Relaxed point defects in Ba2ZrO4 (I4/mmm)

Each is one defect in a periodic cell, named by the atoms that it adds and removes. Nearby atoms may have rearranged, and its site needn't be the most stable one. Unless it was free, the lattice is the bulk crystal's, which may come from another functional.

One interstitial Li atom (Ba20LiO40Zr10), relaxed in r2SCAN with the lattice free:
71
Lattice="4.2262 8.3912 0.0002 -12.6827 -4.1942 0 -8.4531 -16.7818 13.459" pbc="T T T"
O -8.457 -2.064 0.046
Zr -8.453 0.036 0.05
O -6.339 0.03 0.039
O -2.122 4.227 0.04
O -0.004 6.321 0.046
Zr -4.226 0.026 0.053
O -2.115 0.03 0.063
Zr -0.002 0.03 0.07
O -8.457 2.13 0.065
O -4.23 2.129 0.069
O -0.003 2.127 0.066
O -6.346 4.227 0.062
Zr -4.234 4.232 0.054
Zr -0.007 4.221 0.051
O 2.111 4.225 0.089
Ba -6.343 -2.067 1.98
Ba -2.119 -2.094 2.037
Ba -10.568 -2.04 2.037
Ba -6.319 2.147 2.007
Ba -2.142 2.111 2.008
O -8.461 -4.15 2.179
O -8.403 0.021 2.17
O -4.226 0.016 2.179
O -0.002 0.03 2.198
O -0.056 4.236 2.17
Ba -12.269 -8.37 4.737
O -10.509 -6.321 4.671
O -6.405 -6.202 4.671
Ba -4.645 -4.156 4.737
O -2.113 -2.334 4.668
O -6.344 -2.065 4.688
O -10.575 -1.792 4.668
Ba -8.481 -4.179 4.81
Ba -4.206 0.046 4.81
Ba -0.003 0.03 4.816
Li -2.115 -4.162 4.988
O -6.346 -8.378 6.683
O -10.568 -4.144 6.681
Zr -14.8 -10.453 6.805
O -12.68 -10.443 6.805
O -10.535 -8.354 6.832
O -12.672 -6.255 6.769
O -8.457 -6.261 6.829
Zr -6.356 -6.279 6.822
O -4.242 -6.269 6.768
Zr -10.558 -6.245 6.821
O -6.379 -4.169 6.832
O -2.115 -4.164 6.825
O -4.233 -2.079 6.806
Zr -2.114 -2.069 6.807
Zr -10.57 -10.458 6.87
Ba -12.698 -12.551 8.79
Ba -8.443 -8.362 8.791
Ba -4.228 -8.359 8.789
Ba -12.695 -8.344 8.772
Ba -4.219 -4.18 8.772
O -14.817 -10.475 8.894
O -10.571 -10.457 8.937
O -6.323 -10.439 8.896
O -6.332 -6.333 8.907
O -10.581 -6.188 8.906
O -16.927 -16.739 11.393
O -12.697 -12.563 11.397
O -8.441 -12.568 11.393
O -8.444 -8.351 11.397
O -4.229 -8.36 11.407
Ba -10.569 -14.662 11.549
Ba -14.797 -14.643 11.549
Ba -14.804 -10.459 11.551
Ba -10.571 -10.457 11.55
Ba -6.336 -10.456 11.551
